Relaxed structures from a DFT study of Si at the coincidence interface of Ir(111) with β-Si3N4(0001)

They can include metastable forms and reference structures, such as a clean host or a free molecule. Learned potentials proposed many of the starting structures, and made any amorphous part.

A periodic cell (Ir124N96Si73), relaxed in r2SCAN with the first 67 atoms held:
293
Lattice="13.5935 0 0 -6.7967 11.7723 0 -0.6622 -0.2067 22.9038" pbc="T T T"
Ir -0.175 1.789 1.442
Ir 5.171 1.795 1.435
Ir 10.735 1.868 1.389
Ir 0.954 4.197 1.37
Ir -2.969 6.338 1.383
Ir -3.002 11.196 1.44
Ir -0.253 11.193 1.434
Ir 9.219 4.051 1.47
Ir 7.773 6.46 1.53
Ir -0.32 6.565 1.455
Ir 2.485 6.605 1.521
Ir 5.256 11.116 1.526
Ir -1.621 4.132 1.635
Ir 3.691 4.161 1.587
Ir 6.486 4.155 1.584
Ir -4.312 8.729 1.578
Ir 1.13 8.877 1.57
Ir 3.842 8.855 1.643
Ir -5.702 11.151 1.582
Ir 2.544 11.29 1.57
Ir 2.469 1.737 1.694
Ir 7.839 1.787 1.68
Ir 5.148 6.513 1.658
Ir 6.515 8.815 1.656
Ir -1.596 8.893 1.679
Si 2.797 -0.15 20.997
N 4.523 0.003 20.964
N 11.264 1.145 21
N 2.027 1.412 20.97
N 6.979 1.462 20.963
Si 5.244 1.575 20.997
N 0.154 5.288 21.009
N 8.917 5.367 21.014
N -2.249 8.92 20.965
N 1.953 9.21 21.017
N 6.962 9.413 21.047
Si -1.275 10.36 20.984
Si -1.239 2.528 21.108
Si 9.57 3.732 21.108
N 4.636 4.958 21.062
Si -1.589 5.54 21.111
Si 5.614 6.447 21.135
Si 2.742 7.613 21.112
Si 5.185 9.518 21.121
N -2.284 3.933 21.216
N 4.514 7.858 21.194
N 8.872 -0.081 22.366
Si 10.645 0.282 22.378
Si 7.887 1.444 22.43
Si 1.595 2.211 22.436
N 4.719 2.359 22.413
N 2.426 3.825 22.381
Si 4.23 4.003 22.446
Si 1.222 5.179 22.379
Si 8.481 6.345 22.387
N 6.786 6.453 22.375
N 2.162 6.594 22.355
N -4.546 8.063 22.375
Si -2.733 8.147 22.429
Si -5.604 9.538 22.435
Si 1.342 10.043 22.408
N -0.333 10.408 22.403
N 4.593 10.528 22.363
N -4.419 10.777 22.409
N -0.151 2.511 22.5
N 9.013 2.805 22.5
N -2.12 6.487 22.5
Ir 11.986 1.031 3.649
Ir 1.074 5.693 3.631
Ir 9.275 5.684 3.64
Ir 3.865 0.974 3.739
Ir 6.499 0.975 3.743
Ir 5.146 3.345 3.749
Ir -4.329 10.397 3.738
Ir 1.109 10.446 3.742
Ir -1.623 10.469 3.733
Ir 1.075 0.993 3.799
Ir 9.281 1.036 3.807
Ir -0.256 3.349 3.793
Ir 2.428 3.342 3.833
Ir 7.902 3.368 3.786
Ir 10.626 3.366 3.813
Ir -1.611 5.699 3.781
Ir 3.773 5.71 3.784
Ir 6.524 5.683 3.785
Ir -2.97 8.033 3.8
Ir -0.251 8.046 3.769
Ir 7.901 8.027 3.758
Ir 2.433 8.073 3.774
Ir 5.166 8.062 3.825
Ir 6.558 10.42 3.805
Ir 3.844 10.459 3.761
Ir 7.91 0.232 5.936
Ir -4.374 7.27 5.927
Ir -2.987 9.624 5.946
Ir -0.252 9.641 5.935
Ir -0.275 0.207 6.012
Ir 2.442 0.211 5.976
Ir 5.168 0.217 5.99
Ir 10.637 0.207 5.989
Ir -1.619 2.553 5.989
Ir 1.082 2.558 6.015
Ir 3.811 2.557 5.981
Ir 6.546 2.567 5.972
Ir 9.269 2.589 6.004
Ir -2.993 4.935 5.971
Ir -0.244 4.925 5.975
Ir 2.446 4.933 5.973
Ir 5.147 4.903 5.973
Ir 7.88 4.935 5.987
Ir -1.611 7.262 5.956
Ir 1.114 7.281 5.983
Ir 3.793 7.282 6.013
Ir 6.521 7.264 6.01
Ir -5.696 9.625 5.965
Ir 2.469 9.646 5.959
Ir 5.183 9.634 6.022
Ir -3.066 6.498 8.11
Ir -1.629 8.829 8.1
Ir 1.107 8.868 8.123
Ir -2.977 11.166 8.134
Ir -0.186 11.25 8.139
Ir 2.472 1.748 8.232
Ir 5.192 1.784 8.179
Ir 7.918 1.797 8.187
Ir 10.656 1.806 8.228
Ir 3.791 4.137 8.187
Ir 6.534 4.128 8.184
Ir -1.608 4.167 8.166
Ir 1.079 4.153 8.207
Ir 9.268 4.153 8.222
Ir -0.276 6.49 8.176
Ir 5.14 6.466 8.179
Ir -4.347 8.81 8.168
Ir 3.792 8.836 8.193
Ir 6.52 8.84 8.227
Ir -5.705 11.197 8.22
Ir 2.483 11.212 8.155
Ir -0.267 1.739 8.255
Ir 2.403 6.487 8.345
Ir 7.89 6.52 8.257
Ir 5.178 11.165 8.329
Ir -1.496 10.409 10.186
Ir 9.313 1.024 10.331
Ir 2.45 3.336 10.336
Ir -1.861 6.247 10.349
Ir 5.082 7.994 10.335
Ir -0.202 8.107 10.274
Ir -4.271 10.383 10.347
Ir 3.929 0.898 10.385
Ir 6.729 1.004 10.436
Ir -0.197 3.213 10.423
Ir 5.202 3.272 10.412
Ir 7.964 3.373 10.424
Ir 10.725 3.492 10.389
Ir 6.499 5.684 10.378
Ir 1.172 10.404 10.359
Ir 11.911 0.94 10.487
Ir 1.195 1.022 10.502
Ir 0.864 5.643 10.541
Ir 3.783 5.554 10.483
Ir 9.157 5.787 10.508
Ir 7.843 8.083 10.478
Ir 6.607 10.404 10.486
Ir 2.34 8.003 10.639
Ir 3.809 10.359 10.668
Si -2.773 8.447 10.989
N 2.18 9.669 11.969
Si 5.177 1.845 12.416
Si 9.37 3.766 12.447
N 7.012 9.307 12.366
Si 5.25 9.524 12.444
Si -4.196 11.54 12.448
N 4.328 0.215 12.499
N 11.56 1.114 12.505
N 1.701 1.224 12.502
N 6.807 1.334 12.511
Si -1.183 2.599 12.495
N -2.403 3.899 12.475
N 0.107 5.389 12.504
N 8.973 5.42 12.53
Si -1.615 5.561 12.499
Si 5.782 6.309 12.472
Si 3.226 6.909 12.506
N 4.781 7.824 12.474
Si -1.415 10.438 12.468
N 4.249 5.408 12.649
N -2.339 8.945 12.622
Si 1.557 10.228 13.649
N 9.078 0.055 13.688
Si 10.861 0.221 13.781
Si 7.956 1.425 13.777
Si 1.46 2.295 13.814
N 2.193 3.914 13.755
N -4.567 7.867 13.845
Si -5.589 9.29 13.818
N -0.232 10.344 13.769
N -0.242 2.618 13.949
N 4.71 2.646 13.883
N 8.953 2.877 13.875
Si 3.904 4.193 13.886
Si 1.134 5.335 13.852
Si 8.382 6.25 13.884
N -2.102 6.421 13.943
N 2.217 6.75 13.895
N 4.761 10.366 13.88
N -4.569 10.686 13.911
N 6.631 6.324 13.953
Si -2.821 8.023 13.951
N 2.009 9.318 15.144
N 4.521 0.021 15.214
N 4.504 7.853 15.246
N 11.323 1.052 15.276
N 2.001 1.449 15.273
N 6.994 1.453 15.265
Si 5.234 1.668 15.264
Si -1.261 2.508 15.332
Si 9.519 3.741 15.305
N -2.313 3.927 15.301
N 4.479 5.008 15.335
N 0.18 5.389 15.323
N 8.831 5.366 15.332
Si -1.586 5.545 15.347
Si 5.553 6.413 15.333
Si 2.725 7.69 15.261
N -2.26 8.901 15.346
N 6.996 9.285 15.276
Si 5.239 9.475 15.299
Si -1.222 10.344 15.258
Si -4.056 11.603 15.287
Si 1.538 10.163 16.642
N 9.047 0.01 16.67
Si 10.812 0.193 16.702
Si 7.995 1.442 16.694
Si 1.517 2.32 16.712
N 4.75 2.514 16.719
N 9.026 2.886 16.747
N 2.239 3.946 16.724
Si 1.197 5.389 16.73
Si 8.321 6.233 16.747
N 2.214 6.852 16.72
N -4.55 7.857 16.742
Si -5.599 9.291 16.718
N -0.227 10.327 16.686
N 4.744 10.342 16.734
N -4.569 10.743 16.721
N -0.252 2.486 16.761
Si 4.004 4.128 16.753
N -2.06 6.42 16.782
N 6.548 6.407 16.766
Si -2.784 8.042 16.76
N 4.516 0.008 18.117
N 11.322 1.044 18.15
N 2.007 1.448 18.147
N 7.01 1.459 18.139
Si 5.237 1.632 18.144
N 2.016 9.296 18.11
Si -1.229 10.347 18.131
Si -4.051 11.597 18.148
Si -1.244 2.491 18.198
Si 9.541 3.744 18.191
N -2.286 3.928 18.221
N 4.526 4.981 18.192
N 0.206 5.394 18.172
N 8.799 5.357 18.179
Si -1.562 5.548 18.21
Si 5.557 6.43 18.208
Si 2.745 7.676 18.169
N 4.51 7.859 18.195
N -2.262 8.896 18.172
N 6.996 9.316 18.165
Si 5.226 9.481 18.185
N 9.051 0.002 19.612
Si 10.815 0.195 19.585
Si 8.011 1.447 19.571
Si 1.52 2.32 19.583
N -0.252 2.481 19.639
N 4.747 2.497 19.582
N 9.039 2.896 19.636
N 2.254 3.944 19.645
Si 4.036 4.119 19.626
Si 1.203 5.379 19.599
Si 8.318 6.23 19.607
N -2.049 6.414 19.646
N 6.559 6.431 19.635
N 2.249 6.809 19.606
N -4.56 7.858 19.641
Si -2.787 8.031 19.591
Si -5.606 9.313 19.607
Si 1.525 10.144 19.568
N -0.233 10.335 19.561
N 4.727 10.345 19.617
N -4.555 10.738 19.58

A periodic cell (Ir124N96Si73), relaxed in r2SCAN with the first 67 atoms held:
293
Lattice="13.5935 0 0 -6.7967 11.7723 0 -0.6622 -0.2067 22.9038" pbc="T T T"
Ir -0.175 1.789 1.442
Ir 5.171 1.795 1.435
Ir 10.735 1.868 1.389
Ir 0.954 4.197 1.37
Ir -2.969 6.338 1.383
Ir -3.002 11.196 1.44
Ir -0.253 11.193 1.434
Ir 9.219 4.051 1.47
Ir 7.773 6.46 1.53
Ir -0.32 6.565 1.455
Ir 2.485 6.605 1.521
Ir 5.256 11.116 1.526
Ir -1.621 4.132 1.635
Ir 3.691 4.161 1.587
Ir 6.486 4.155 1.584
Ir -4.312 8.729 1.578
Ir 1.13 8.877 1.57
Ir 3.842 8.855 1.643
Ir -5.702 11.151 1.582
Ir 2.544 11.29 1.57
Ir 2.469 1.737 1.694
Ir 7.839 1.787 1.68
Ir 5.148 6.513 1.658
Ir 6.515 8.815 1.656
Ir -1.596 8.893 1.679
Si 2.797 -0.15 20.997
N 4.523 0.003 20.964
N 11.264 1.145 21
N 2.027 1.412 20.97
N 6.979 1.462 20.963
Si 5.244 1.575 20.997
N 0.154 5.288 21.009
N 8.917 5.367 21.014
N -2.249 8.92 20.965
N 1.953 9.21 21.017
N 6.962 9.413 21.047
Si -1.275 10.36 20.984
Si -1.239 2.528 21.108
Si 9.57 3.732 21.108
N 4.636 4.958 21.062
Si -1.589 5.54 21.111
Si 5.614 6.447 21.135
Si 2.742 7.613 21.112
Si 5.185 9.518 21.121
N -2.284 3.933 21.216
N 4.514 7.858 21.194
N 8.872 -0.081 22.366
Si 10.645 0.282 22.378
Si 7.887 1.444 22.43
Si 1.595 2.211 22.436
N 4.719 2.359 22.413
N 2.426 3.825 22.381
Si 4.23 4.003 22.446
Si 1.222 5.179 22.379
Si 8.481 6.345 22.387
N 6.786 6.453 22.375
N 2.162 6.594 22.355
N -4.546 8.063 22.375
Si -2.733 8.147 22.429
Si -5.604 9.538 22.435
Si 1.342 10.043 22.408
N -0.333 10.408 22.403
N 4.593 10.528 22.363
N -4.419 10.777 22.409
N -0.151 2.511 22.5
N 9.013 2.805 22.5
N -2.12 6.487 22.5
Ir 11.987 1.024 3.639
Ir 1.074 5.687 3.634
Ir 9.28 5.68 3.641
Ir 3.864 0.969 3.739
Ir 6.5 0.969 3.739
Ir 5.145 3.338 3.746
Ir -4.333 10.388 3.74
Ir 1.114 10.446 3.733
Ir -1.618 10.468 3.734
Ir 1.076 0.984 3.801
Ir 9.289 1.03 3.815
Ir -0.255 3.338 3.79
Ir 2.429 3.337 3.834
Ir 7.911 3.365 3.789
Ir 10.63 3.359 3.812
Ir -1.609 5.691 3.783
Ir 3.775 5.706 3.782
Ir 6.524 5.671 3.774
Ir -2.965 8.023 3.796
Ir -0.245 8.042 3.768
Ir 7.906 8.023 3.767
Ir 2.438 8.072 3.768
Ir 5.172 8.056 3.823
Ir 3.848 10.448 3.772
Ir 6.559 10.417 3.805
Ir 7.909 0.222 5.937
Ir -4.355 7.261 5.939
Ir -2.956 9.633 5.913
Ir -0.25 9.63 5.944
Ir -0.269 0.192 6.023
Ir 2.445 0.201 5.98
Ir 5.179 0.22 5.985
Ir 10.642 0.193 5.997
Ir -1.617 2.534 5.981
Ir 1.083 2.544 6.014
Ir 3.813 2.55 5.984
Ir 6.548 2.557 5.965
Ir 9.27 2.578 6.008
Ir -2.985 4.929 5.981
Ir -0.24 4.906 5.974
Ir 2.454 4.923 5.974
Ir 5.152 4.896 5.972
Ir 7.89 4.922 5.962
Ir 6.527 7.248 5.998
Ir -1.605 7.255 5.952
Ir 1.128 7.271 5.976
Ir 3.802 7.275 6.008
Ir -5.687 9.613 5.983
Ir 2.459 9.635 5.966
Ir 5.179 9.627 6.004
Ir -0.249 6.48 8.135
Ir -1.611 8.822 8.113
Ir 1.101 8.835 8.143
Ir -2.959 11.167 8.118
Ir -0.179 11.248 8.143
Ir 2.47 1.732 8.233
Ir 5.197 1.781 8.177
Ir 7.919 1.795 8.193
Ir 10.653 1.778 8.222
Ir -1.608 4.137 8.163
Ir 1.092 4.134 8.207
Ir 3.797 4.123 8.186
Ir 6.553 4.131 8.171
Ir 9.27 4.144 8.214
Ir -3.037 6.518 8.182
Ir 5.152 6.462 8.195
Ir 7.901 6.478 8.19
Ir -4.317 8.831 8.176
Ir 3.799 8.83 8.194
Ir 6.524 8.816 8.225
Ir 2.49 11.194 8.157
Ir -0.272 1.724 8.27
Ir 2.42 6.476 8.343
Ir -5.709 11.183 8.26
Ir 5.192 11.135 8.357
Ir -1.682 5.832 10.249
Si 8.109 8.06 10.181
Ir -1.471 10.414 10.176
Ir 9.296 0.995 10.327
Ir 2.443 3.31 10.343
Ir -0.273 8.021 10.29
Ir 5.042 7.964 10.349
Ir -4.263 10.447 10.345
Ir 3.934 0.912 10.394
Ir 6.722 0.985 10.445
Ir -0.229 3.241 10.423
Ir 5.222 3.29 10.404
Ir 7.948 3.385 10.413
Ir 10.688 3.415 10.419
Ir 6.496 5.695 10.385
Ir 1.18 10.389 10.355
Ir 11.898 0.933 10.497
Ir 1.167 1.019 10.499
Ir 3.797 5.533 10.479
Ir 9.177 5.876 10.525
Ir 6.741 10.099 10.529
Ir 0.956 5.614 10.572
Ir -2.879 8.21 10.603
Ir 2.308 7.993 10.658
Ir 3.821 10.344 10.665
N 2.163 9.665 11.974
Si 5.155 1.855 12.413
Si -1.441 10.409 12.445
N 4.318 0.219 12.492
N 11.559 1.089 12.525
N 1.683 1.235 12.501
N 6.791 1.363 12.498
Si -1.194 2.579 12.505
Si 9.36 3.782 12.451
N -2.413 3.879 12.506
N 0.13 5.434 12.521
N 8.973 5.441 12.53
Si -1.596 5.54 12.502
Si 5.762 6.336 12.471
Si 3.21 6.915 12.518
N 4.757 7.855 12.485
N -2.339 8.921 12.501
Si 5.146 9.592 12.516
N 6.85 9.626 12.547
Si -4.209 11.552 12.468
N 4.235 5.421 12.647
N 9.034 0.079 13.684
Si 1.533 10.238 13.651
Si 10.808 0.244 13.812
Si 7.927 1.448 13.776
Si 1.449 2.303 13.821
N 2.185 3.922 13.766
N -4.622 7.908 13.807
Si -5.651 9.347 13.835
N -0.258 10.348 13.752
N 4.695 2.655 13.881
N 8.927 2.898 13.874
Si 3.895 4.205 13.889
Si 1.137 5.348 13.872
Si 8.361 6.281 13.877
N -2.126 6.433 13.906
N 2.218 6.756 13.913
Si -2.862 8.046 13.852
N -4.555 10.695 13.928
N -0.254 2.624 13.957
N 6.61 6.344 13.952
N 4.599 10.37 13.958
N 1.973 9.323 15.149
N 4.511 0.036 15.218
Si -1.244 10.346 15.24
N 11.293 1.08 15.293
N 1.992 1.459 15.279
N 6.974 1.472 15.265
Si 5.217 1.679 15.266
Si -1.279 2.528 15.339
Si 9.501 3.763 15.301
N -2.329 3.949 15.296
N 4.471 5.018 15.337
N 0.164 5.405 15.326
N 8.817 5.39 15.323
Si -1.605 5.571 15.329
Si 5.538 6.429 15.338
Si 2.709 7.705 15.272
N 4.486 7.866 15.265
N -2.289 8.906 15.286
N 6.958 9.323 15.306
Si 5.198 9.496 15.331
Si -4.059 11.614 15.297
Si 1.515 10.171 16.642
N 9.027 0.02 16.671
Si 10.79 0.208 16.716
Si 7.98 1.456 16.691
Si 1.506 2.331 16.715
N 4.735 2.525 16.722
N 9.01 2.903 16.743
N 2.226 3.959 16.727
Si 1.182 5.401 16.734
Si 8.309 6.25 16.744
N 2.201 6.861 16.727
N -4.569 7.875 16.73
Si -2.802 8.059 16.723
Si -5.618 9.309 16.726
N -0.25 10.33 16.674
N -4.577 10.754 16.728
N -0.265 2.498 16.764
Si 3.991 4.14 16.755
N -2.074 6.437 16.768
N 6.536 6.419 16.768
N 4.719 10.359 16.767
N 4.508 0.017 18.119
N 1.999 1.457 18.148
N 7 1.468 18.138
Si 5.227 1.64 18.144
N 2.002 9.302 18.109
Si -1.242 10.353 18.124
N 11.308 1.057 18.159
Si -1.254 2.503 18.201
Si 9.531 3.755 18.188
N -2.296 3.94 18.217
N 4.518 4.988 18.194
N 0.194 5.404 18.174
N 8.793 5.369 18.174
Si -1.574 5.562 18.2
Si 5.549 6.438 18.212
Si 2.736 7.684 18.172
N 4.501 7.867 18.204
N -2.276 8.903 18.151
N 6.987 9.325 18.177
Si 5.217 9.49 18.2
Si -4.058 11.605 18.151
N 9.045 0.005 19.613
Si 10.808 0.199 19.59
Si 8.007 1.452 19.568
Si 1.516 2.324 19.585
N -0.256 2.487 19.64
N 4.742 2.501 19.585
N 9.035 2.902 19.633
N 2.249 3.948 19.646
Si 4.031 4.123 19.626
Si 1.196 5.384 19.597
Si 8.316 6.235 19.607
N -2.053 6.42 19.644
N 6.556 6.435 19.636
N 2.243 6.812 19.608
N -4.563 7.863 19.639
Si -2.79 8.037 19.58
Si -5.609 9.317 19.609
Si 1.517 10.146 19.567
N -0.241 10.336 19.556
N 4.719 10.351 19.629
N -4.557 10.742 19.582

A periodic cell (Ir124N96Si73), relaxed in r2SCAN with the first 67 atoms held:
293
Lattice="13.5935 0 0 -6.7967 11.7723 0 -0.6622 -0.2067 22.9038" pbc="T T T"
Ir -0.175 1.789 1.442
Ir 5.171 1.795 1.435
Ir 10.735 1.868 1.389
Ir 0.954 4.197 1.37
Ir -2.969 6.338 1.383
Ir -3.002 11.196 1.44
Ir -0.253 11.193 1.434
Ir 9.219 4.051 1.47
Ir 7.773 6.46 1.53
Ir -0.32 6.565 1.455
Ir 2.485 6.605 1.521
Ir 5.256 11.116 1.526
Ir -1.621 4.132 1.635
Ir 3.691 4.161 1.587
Ir 6.486 4.155 1.584
Ir -4.312 8.729 1.578
Ir 1.13 8.877 1.57
Ir 3.842 8.855 1.643
Ir -5.702 11.151 1.582
Ir 2.544 11.29 1.57
Ir 2.469 1.737 1.694
Ir 7.839 1.787 1.68
Ir 5.148 6.513 1.658
Ir 6.515 8.815 1.656
Ir -1.596 8.893 1.679
Si 2.797 -0.15 20.997
N 4.523 0.003 20.964
N 11.264 1.145 21
N 2.027 1.412 20.97
N 6.979 1.462 20.963
Si 5.244 1.575 20.997
N 0.154 5.288 21.009
N 8.917 5.367 21.014
N -2.249 8.92 20.965
N 1.953 9.21 21.017
N 6.962 9.413 21.047
Si -1.275 10.36 20.984
Si -1.239 2.528 21.108
Si 9.57 3.732 21.108
N 4.636 4.958 21.062
Si -1.589 5.54 21.111
Si 5.614 6.447 21.135
Si 2.742 7.613 21.112
Si 5.185 9.518 21.121
N -2.284 3.933 21.216
N 4.514 7.858 21.194
N 8.872 -0.081 22.366
Si 10.645 0.282 22.378
Si 7.887 1.444 22.43
Si 1.595 2.211 22.436
N 4.719 2.359 22.413
N 2.426 3.825 22.381
Si 4.23 4.003 22.446
Si 1.222 5.179 22.379
Si 8.481 6.345 22.387
N 6.786 6.453 22.375
N 2.162 6.594 22.355
N -4.546 8.063 22.375
Si -2.733 8.147 22.429
Si -5.604 9.538 22.435
Si 1.342 10.043 22.408
N -0.333 10.408 22.403
N 4.593 10.528 22.363
N -4.419 10.777 22.409
N -0.151 2.511 22.5
N 9.013 2.805 22.5
N -2.12 6.487 22.5
Ir 11.984 1.027 3.636
Ir 1.074 5.693 3.631
Ir 9.275 5.687 3.647
Ir 3.864 0.975 3.743
Ir 6.497 0.974 3.744
Ir 5.149 3.344 3.749
Ir 1.104 10.446 3.735
Ir -1.622 10.468 3.736
Ir 1.075 0.991 3.801
Ir 9.279 1.038 3.808
Ir -0.26 3.347 3.795
Ir 2.431 3.344 3.831
Ir 7.904 3.37 3.79
Ir 10.621 3.367 3.811
Ir -1.614 5.699 3.782
Ir 3.774 5.71 3.782
Ir 6.529 5.685 3.79
Ir -2.966 8.031 3.808
Ir -0.248 8.049 3.773
Ir 7.907 8.027 3.769
Ir 2.437 8.076 3.766
Ir 5.17 8.061 3.825
Ir -4.33 10.391 3.751
Ir 6.55 10.421 3.803
Ir 3.841 10.452 3.769
Ir 7.909 0.226 5.937
Ir -3 9.633 5.938
Ir 2.474 9.652 5.939
Ir -0.277 0.206 6.016
Ir 2.441 0.21 5.978
Ir 5.17 0.217 5.99
Ir 10.637 0.211 5.986
Ir -1.624 2.546 5.98
Ir 1.084 2.55 6.01
Ir 3.813 2.556 5.982
Ir 6.548 2.567 5.972
Ir 9.268 2.591 6.011
Ir -2.988 4.941 5.988
Ir -0.238 4.901 5.952
Ir 2.451 4.934 5.972
Ir 5.154 4.904 5.973
Ir 7.888 4.941 5.991
Ir -4.359 7.269 5.954
Ir -1.601 7.26 5.956
Ir 1.129 7.282 5.98
Ir 3.798 7.28 6.014
Ir 6.529 7.268 6.021
Ir -5.697 9.627 5.981
Ir -0.26 9.631 5.954
Ir 5.187 9.632 6.025
Ir -0.247 6.491 8.126
Ir -1.63 8.825 8.109
Ir 1.103 8.847 8.147
Ir -2.964 11.165 8.139
Ir 2.481 11.204 8.142
Ir -0.192 11.252 8.143
Ir 2.474 1.75 8.235
Ir 5.19 1.783 8.183
Ir 7.915 1.8 8.185
Ir 10.651 1.8 8.222
Ir 1.092 4.137 8.196
Ir 3.798 4.135 8.178
Ir 6.539 4.135 8.185
Ir -1.602 4.173 8.169
Ir 9.268 4.165 8.232
Ir -3.039 6.54 8.198
Ir 5.152 6.463 8.191
Ir -4.352 8.832 8.232
Ir 3.79 8.838 8.188
Ir 6.518 8.844 8.23
Ir -5.713 11.216 8.223
Ir -0.272 1.756 8.255
Ir 2.41 6.481 8.347
Ir 7.908 6.522 8.263
Ir 5.17 11.165 8.327
Si -0.298 8.026 10.158
Ir -1.439 10.363 10.189
Ir 9.29 1.007 10.329
Ir 2.449 3.336 10.338
Ir -1.633 5.907 10.265
Ir 5.064 7.987 10.327
Ir 1.175 10.438 10.342
Ir -4.335 10.458 10.339
Ir 3.932 0.897 10.393
Ir 6.705 0.983 10.438
Ir -0.244 3.258 10.409
Ir 5.213 3.287 10.408
Ir 7.943 3.365 10.419
Ir 10.688 3.436 10.412
Ir 6.532 5.683 10.392
Ir 11.901 0.928 10.488
Ir 1.165 1.045 10.501
Ir 3.805 5.558 10.478
Ir 9.231 5.818 10.503
Ir 7.844 8.109 10.514
Ir 6.578 10.421 10.508
Ir 1.018 5.555 10.619
Ir -2.97 8.193 10.617
Ir 2.139 7.993 10.682
Ir 3.782 10.329 10.651
N 2.138 9.662 11.966
Si 5.167 1.829 12.413
N 6.995 9.297 12.362
Si 5.224 9.514 12.439
N 4.315 0.197 12.486
N 11.563 1.091 12.507
N 1.69 1.234 12.5
N 6.8 1.334 12.504
Si -1.184 2.575 12.497
Si 9.373 3.761 12.45
N -2.401 3.872 12.499
N 0.149 5.38 12.534
N 8.986 5.417 12.523
Si -1.573 5.527 12.503
Si 5.759 6.311 12.468
Si 3.178 6.89 12.491
N 4.739 7.818 12.455
N -2.387 8.925 12.512
Si -1.453 10.383 12.453
Si -4.213 11.546 12.454
N 4.236 5.4 12.646
Si 1.532 10.221 13.643
N 9.064 0.047 13.683
Si 10.849 0.211 13.783
Si 7.947 1.42 13.775
Si 1.456 2.291 13.823
N 2.198 3.9 13.78
N -4.588 7.858 13.842
Si -5.599 9.282 13.817
N -0.258 10.322 13.754
N 4.705 2.632 13.879
N 8.942 2.873 13.873
Si 3.906 4.183 13.887
Si 1.151 5.321 13.887
Si 8.37 6.245 13.873
N 6.617 6.324 13.944
N -2.094 6.416 13.91
N 2.224 6.732 13.919
Si -2.839 8.018 13.86
N 4.747 10.355 13.878
N -4.587 10.686 13.909
N -0.246 2.609 13.95
N 1.997 9.313 15.139
N 4.51 0.013 15.211
N 4.5 7.85 15.25
Si -1.24 10.327 15.242
N 11.313 1.048 15.274
N 1.995 1.441 15.278
N 6.986 1.445 15.263
Si 5.226 1.657 15.263
Si -1.269 2.506 15.332
Si 9.511 3.739 15.302
N -2.321 3.927 15.296
N 4.481 4.999 15.334
N 0.174 5.382 15.336
N 8.82 5.361 15.324
Si -1.592 5.548 15.334
Si 5.548 6.409 15.331
Si 2.723 7.687 15.267
N -2.279 8.887 15.292
N 6.987 9.284 15.276
Si 5.232 9.471 15.299
Si -4.064 11.596 15.288
Si 1.527 10.158 16.637
N 9.039 0.005 16.669
Si 10.803 0.19 16.703
Si 7.989 1.439 16.692
Si 1.512 2.317 16.714
N 4.744 2.509 16.718
N 9.02 2.884 16.745
N 2.235 3.944 16.73
Si 1.193 5.388 16.74
Si 8.315 6.231 16.741
N 2.211 6.85 16.726
N -4.559 7.855 16.735
Si -2.793 8.041 16.726
Si -5.606 9.287 16.717
N -0.24 10.316 16.673
N 4.738 10.34 16.734
N -4.574 10.738 16.722
N -0.259 2.483 16.76
Si 4.001 4.124 16.753
N -2.067 6.42 16.768
N 6.543 6.405 16.764
N 4.512 0.005 18.115
N 11.316 1.043 18.149
N 2.003 1.446 18.148
N 7.006 1.456 18.138
Si 5.233 1.629 18.143
N 2.01 9.294 18.108
Si -1.236 10.342 18.122
Si -4.054 11.594 18.147
Si -1.248 2.491 18.197
Si 9.537 3.744 18.188
N -2.29 3.928 18.218
N 4.524 4.978 18.191
N 0.201 5.395 18.177
N 8.796 5.357 18.175
Si -1.569 5.551 18.203
Si 5.554 6.428 18.207
Si 2.742 7.676 18.171
N 4.507 7.858 18.197
N -2.27 8.893 18.151
N 6.993 9.315 18.165
Si 5.222 9.48 18.185
N 9.048 0 19.613
Si 10.813 0.194 19.586
Si 8.01 1.447 19.57
Si 1.518 2.319 19.582
N -0.255 2.481 19.638
N 4.745 2.496 19.582
N 9.038 2.896 19.635
N 2.252 3.943 19.646
Si 4.034 4.118 19.625
Si 1.2 5.379 19.6
Si 8.318 6.229 19.605
N -2.051 6.415 19.643
N 6.558 6.431 19.634
N 2.247 6.808 19.608
N -4.562 7.858 19.639
Si -2.788 8.033 19.581
Si -5.608 9.312 19.606
Si 1.521 10.142 19.565
N -0.238 10.332 19.556
N 4.725 10.345 19.617
N -4.556 10.737 19.581
